Relaxed structures: Im-3m Na(100) on P63/mmc BaNiO3(11-20)

5 cells of Na(100) on 2 of BaNiO3(11-20), with [012] along [0001]; the film is strained by +4.0% and +1.8% in the plane and −3.4% along its normal. The learned potential PET-MAD placed the film on the substrate, for up to three pairs of terminations. DFT then relaxed up to 6 Å on each side of the interface, with the rest of the substrate held and the rest of the film rigid, and the same atoms of each slab alone.

The interface (Ba32Na30Ni32O96), relaxed in r2SCAN+rVV10:
190
Lattice="9.5271 0 0 0 9.7264 0 0 0 48" pbc="T T F"
O 3.559 0.714 7.395
O 8.322 0.714 7.395
O 1.175 9.013 7.394
O 5.939 9.013 7.394
Ni 2.368 0.001 8.569
Ni 4.75 0.001 8.57
Ni 7.131 0.001 8.569
Ni 9.514 0.001 8.57
O 1.179 1.463 8.61
O 5.943 1.463 8.61
Ba 3.561 2.979 8.639
Ba 8.325 2.979 8.639
Ba 1.193 6.75 8.635
Ba 5.956 6.75 8.635
O 3.559 8.264 8.608
O 8.323 8.264 8.608
O 3.561 0.742 9.867
O 8.325 0.742 9.867
O 1.179 8.983 9.87
O 5.943 8.983 9.87
O 1.192 4.148 9.969
O 5.955 4.148 9.969
O 3.573 5.578 9.97
O 8.337 5.578 9.97
Ni 0.001 4.863 11.243
Ni 2.382 4.864 11.244
Ni 4.764 4.863 11.243
Ni 7.145 4.864 11.244
O 3.572 3.42 11.263
O 8.336 3.42 11.263
O 1.192 6.306 11.265
O 5.956 6.306 11.265
Ba 1.184 1.584 11.384
Ba 5.947 1.584 11.384
Ba 3.575 8.141 11.384
Ba 8.338 8.141 11.384
O 1.192 4.156 12.497
O 5.956 4.156 12.497
O 3.574 5.57 12.497
O 8.338 5.57 12.497
O 3.573 0.721 12.924
O 8.336 0.721 12.924
O 1.191 9.005 12.924
O 5.954 9.005 12.924
Ni 0 0 14.173
Ni 2.382 0 14.173
Ni 4.763 0 14.173
Ni 7.145 0 14.173
O 1.191 1.442 14.173
O 5.954 1.442 14.173
Ba 3.573 3.242 14.173
Ba 8.336 3.242 14.173
Ba 1.191 6.484 14.173
Ba 5.954 6.484 14.173
O 3.573 8.284 14.173
O 8.336 8.284 14.173
O 3.573 0.721 15.422
O 8.336 0.721 15.422
O 1.191 9.005 15.422
O 5.954 9.005 15.422
O 1.191 4.142 15.732
O 5.954 4.142 15.732
O 3.573 5.584 15.732
O 8.336 5.584 15.732
Ba 1.191 1.621 16.981
Ba 5.954 1.621 16.981
O 3.573 3.421 16.981
O 8.336 3.421 16.981
Ni 0 4.863 16.981
Ni 2.382 4.863 16.981
Ni 4.763 4.863 16.981
Ni 7.145 4.863 16.981
O 1.191 6.305 16.981
O 5.954 6.305 16.981
Ba 3.573 8.105 16.981
Ba 8.336 8.105 16.981
O 1.191 4.142 18.229
O 5.954 4.142 18.229
O 3.573 5.584 18.229
O 8.336 5.584 18.229
O 3.573 0.721 18.539
O 8.336 0.721 18.539
O 1.191 9.005 18.539
O 5.954 9.005 18.539
Ni 0 0 19.788
Ni 2.382 0 19.788
Ni 4.763 0 19.788
Ni 7.145 0 19.788
O 1.191 1.442 19.788
O 5.954 1.442 19.788
Ba 3.573 3.242 19.788
Ba 8.336 3.242 19.788
Ba 1.191 6.484 19.788
Ba 5.954 6.484 19.788
O 3.573 8.284 19.788
O 8.336 8.284 19.788
O 3.573 0.721 21.037
O 8.336 0.721 21.037
O 1.191 9.005 21.037
O 5.954 9.005 21.037
O 1.191 4.142 21.347
O 5.954 4.142 21.347
O 3.573 5.584 21.347
O 8.336 5.584 21.347
Ba 1.191 1.621 22.596
Ba 5.954 1.621 22.596
O 3.573 3.421 22.596
O 8.336 3.421 22.596
Ni 0 4.863 22.596
Ni 2.382 4.863 22.596
Ni 4.763 4.863 22.596
Ni 7.145 4.863 22.596
O 1.191 6.305 22.596
O 5.954 6.305 22.596
Ba 3.573 8.105 22.596
Ba 8.336 8.105 22.596
O 1.191 4.142 23.845
O 5.954 4.142 23.845
O 3.573 5.584 23.845
O 8.336 5.584 23.845
O 3.581 0.719 24.187
O 8.357 0.722 24.207
O 1.2 9.007 24.209
O 5.973 9.009 24.186
Ni 2.394 0.003 25.443
Ni 4.777 0.001 25.429
Ni 7.161 0.001 25.441
O 1.203 1.462 25.434
O 5.971 1.46 25.404
Ba 3.57 3.262 25.352
Ba 8.349 3.28 25.385
Ba 1.186 6.45 25.385
Ba 5.96 6.469 25.353
O 3.584 8.27 25.409
O 8.352 8.268 25.433
Ni 0.014 0.002 25.456
O 3.592 0.724 26.725
O 8.344 0.732 26.745
O 1.21 8.998 26.748
O 5.963 9.007 26.724
O 5.965 4.151 26.893
O 3.558 5.585 26.896
O 1.161 4.142 27.027
O 8.364 5.587 27.028
Ba 1.186 1.786 28.034
Ba 5.958 1.781 27.955
Ba 8.347 7.943 28.03
Ba 3.562 7.955 27.968
Ni 4.761 4.868 28.143
O 3.571 3.358 28.157
Ni 2.382 4.839 28.239
Ni 7.14 4.894 28.239
O 5.951 6.376 28.159
O 8.327 3.412 28.301
O 1.194 6.319 28.3
Ni 9.525 4.864 28.356
O 5.915 4.136 29.456
O 3.606 5.6 29.459
O 1.222 4.067 29.645
O 8.299 5.664 29.647
Na 3.869 3.49 30.365
Na 5.653 6.249 30.37
Na 7.863 3.566 30.504
Na 1.651 6.164 30.506
Na 9.381 0.001 31.596
Na 1.155 3.249 31.844
Na 8.359 6.459 31.848
Na 6.178 0.981 32.496
Na 3.062 8.904 32.476
Na 4.659 4.911 33.3
Na 7.776 3.771 34.539
Na 1.581 6.037 34.559
Na 5.871 7.844 34.648
Na 3.483 1.98 34.721
Na 9.435 0.05 34.854
Na 6.577 1.018 36.739
Na 0.86 2.963 36.739
Na 4.671 4.909 36.739
Na 8.482 6.854 36.739
Na 2.766 8.799 36.739
Na 9.423 0.031 38.748
Na 3.706 1.976 38.748
Na 7.517 3.921 38.748
Na 1.801 5.866 38.748
Na 5.612 7.812 38.748
Na 6.565 1.007 40.766
Na 0.849 2.953 40.766
Na 4.659 4.898 40.766
Na 8.47 6.843 40.766
Na 2.754 8.788 40.766

The strained slab of Im-3m Na(100) alone (Na30), relaxed in r2SCAN+rVV10:
30
Lattice="9.5271 0 0 0 9.7264 0 0 0 24" pbc="T T F"
Na 9.447 0.035 6.979
Na 3.712 1.969 6.98
Na 7.528 3.926 6.968
Na 1.82 5.872 6.97
Na 5.634 7.823 6.969
Na 6.582 1.008 9.006
Na 0.866 2.962 9.013
Na 4.674 4.899 9.006
Na 8.492 6.843 9.016
Na 2.765 8.788 9.022
Na 9.435 0.043 10.99
Na 3.722 1.984 10.989
Na 7.525 3.92 10.987
Na 1.817 5.862 10.995
Na 5.625 7.817 10.986
Na 6.579 1.013 13.005
Na 0.863 2.959 13.005
Na 4.674 4.904 13.005
Na 8.485 6.849 13.005
Na 2.768 8.794 13.005
Na 9.425 0.026 15.015
Na 3.709 1.971 15.015
Na 7.52 3.916 15.015
Na 1.804 5.862 15.015
Na 5.615 7.807 15.015
Na 6.568 1.002 17.032
Na 0.851 2.948 17.032
Na 4.662 4.893 17.032
Na 8.473 6.838 17.032
Na 2.757 8.784 17.032
